Relaxed point defects in Ba2BiFeS5 (Pnma)

Each is one defect in a periodic cell, named by the atoms that it adds and removes. Nearby atoms may have rearranged, and its site needn't be the most stable one. Unless it was free, the lattice is the bulk crystal's, which may come from another functional.

One Fe vacancy (Ba16Bi8Fe7S40, net moment 4 μB), relaxed in r2SCAN+rVV10:
71
Lattice="0 -8.8962 0 12.0988 0 -8.8314 24.1977 0 0" pbc="T T T"
Bi 30.306 -2.22 -8.678
S 11.967 -2.185 -8.542
Bi 18.316 -2.222 -8.488
Ba 26.302 -0.023 -8.075
Ba 26.361 -4.556 -7.957
S 20.825 -6.731 -7.796
S 32.984 -6.676 -7.78
S 32.952 -2.215 -7.752
Ba 14.211 -8.797 -7.726
Ba 14.173 -4.508 -7.696
S 20.757 -2.257 -7.712
S 29.58 -8.516 -7.275
Fe 23.017 -6.701 -7.346
S 29.604 -4.864 -7.251
S 17.441 -8.487 -7.198
Fe 10.962 -6.587 -7.192
S 17.452 -4.862 -7.217
S 23.53 -8.552 -6.119
S 23.528 -4.868 -6.089
Fe 29.073 -6.695 -6.006
S 11.477 -8.418 -5.906
Fe 16.981 -6.661 -5.913
S 11.42 -4.776 -5.95
S 26.888 -6.722 -5.561
S 26.721 -2.24 -5.65
Ba 8.188 -8.839 -5.466
Ba 8.218 -4.527 -5.462
Ba 20.287 -8.826 -5.435
S 14.813 -6.644 -5.376
Ba 20.292 -4.558 -5.441
S 14.636 -2.229 -5.386
S 18.118 -2.245 -4.746
Bi 24.348 -2.249 -4.721
S 30.149 -2.231 -4.749
Bi 12.295 -2.018 -4.325
Bi 24.042 -6.689 -4.198
S 6.059 -6.688 -4.149
S 18.217 -6.666 -4.095
Bi 11.951 -6.761 -3.92
Ba 28.053 -4.391 -3.448
S 9.31 -2.253 -3.375
S 21.518 -2.234 -3.408
Ba 16.024 -0.1 -3.369
Ba 28.061 -0.09 -3.444
S 9.46 -6.777 -3.277
S 21.641 -6.684 -3.33
Ba 16.04 -4.328 -3.324
Fe 7.126 -2.228 -2.894
Fe 19.347 -2.237 -2.921
S 24.854 -4.058 -2.805
S 24.853 -0.423 -2.825
S 12.84 -0.134 -2.65
S 12.727 -3.658 -2.163
S 18.893 -4.065 -1.65
S 18.889 -0.399 -1.663
S 6.582 -4.028 -1.614
S 6.654 -0.424 -1.597
Fe 25.3 -2.228 -1.522
S 15.598 -6.681 -1.167
S 3.403 -6.683 -1.134
Ba 9.756 -4.492 -1.062
Ba 9.944 -0.144 -1.056
Ba 22.072 -4.392 -1.016
S 3.242 -2.224 -0.971
Ba 22.068 -0.032 -1.027
S 15.773 -2.244 -0.875
S 12.097 -6.684 -0.355
S 12.134 -2.63 -0.44
Bi 5.807 -6.686 -0.31
Bi 18.015 -6.68 -0.323
S 24.26 -6.659 -0.221

One Bi vacancy (Ba16Bi7Fe8S40, net moment 1 μB), relaxed in r2SCAN+rVV10:
71
Lattice="0 -8.8962 0 12.0988 0 -8.8314 24.1977 0 0" pbc="T T T"
S 24.16 -2.171 -8.814
Bi 18.327 -2.239 -8.556
S 12.079 -2.222 -8.526
Bi 30.408 -2.232 -8.5
Ba 26.261 -4.549 -7.959
Ba 26.331 -8.876 -7.871
Ba 14.15 -8.734 -7.887
Ba 14.179 -4.614 -7.944
S 20.808 -6.699 -7.807
S 32.97 -6.65 -7.795
S 20.735 -2.23 -7.689
S 32.833 -2.221 -7.721
Fe 22.991 -6.736 -7.306
Fe 10.956 -6.623 -7.27
S 17.414 -4.851 -7.259
S 17.398 -8.498 -7.241
S 29.612 -8.509 -7.187
S 29.574 -4.851 -7.204
S 23.499 -4.881 -6.082
S 23.484 -8.533 -6.014
S 11.459 -8.439 -6.041
Fe 16.963 -6.666 -5.967
S 11.472 -4.764 -6.049
Fe 29.083 -6.679 -5.942
S 26.747 -2.261 -5.606
S 26.892 -6.69 -5.495
S 14.791 -6.644 -5.459
Ba 20.259 -4.539 -5.454
Ba 8.266 -8.823 -5.422
Ba 20.243 -8.825 -5.438
Ba 8.236 -4.503 -5.426
Bi 24.354 -2.252 -4.732
S 17.942 -2.246 -4.708
S 30.203 -2.226 -4.739
Bi 11.911 -6.541 -4.179
S 6.087 -6.677 -4.099
S 18.197 -6.663 -4.141
Bi 24.002 -6.687 -4.134
S 13.308 -1.632 -4.022
Ba 28.1 -4.364 -3.46
Ba 28.096 -0.105 -3.458
S 9.396 -2.23 -3.368
S 21.415 -2.232 -3.417
S 21.588 -6.673 -3.295
S 9.501 -6.623 -3.304
Ba 16.031 -4.447 -3.252
Ba 16.064 -0.012 -3.28
Fe 7.224 -2.232 -2.9
Fe 19.237 -2.238 -2.902
S 24.858 -4.056 -2.812
S 24.854 -0.42 -2.829
S 12.945 -0.136 -2.638
S 12.988 -4.427 -2.341
Fe 13.265 -2.327 -1.853
S 6.704 -4.054 -1.622
S 18.813 -4.048 -1.6
Fe 25.351 -2.228 -1.55
S 6.677 -0.412 -1.629
S 18.823 -0.42 -1.605
S 3.417 -6.686 -1.187
S 15.626 -6.708 -1.077
S 15.426 -2.223 -1.051
Ba 9.88 -0.095 -1.062
Ba 9.972 -4.381 -1.025
Ba 22.038 -4.359 -1.023
S 3.327 -2.226 -1.016
Ba 22.044 -0.08 -1.008
S 12.103 -6.831 -0.297
Bi 5.835 -6.684 -0.342
S 24.223 -6.663 -0.337
Bi 18.042 -6.683 -0.232
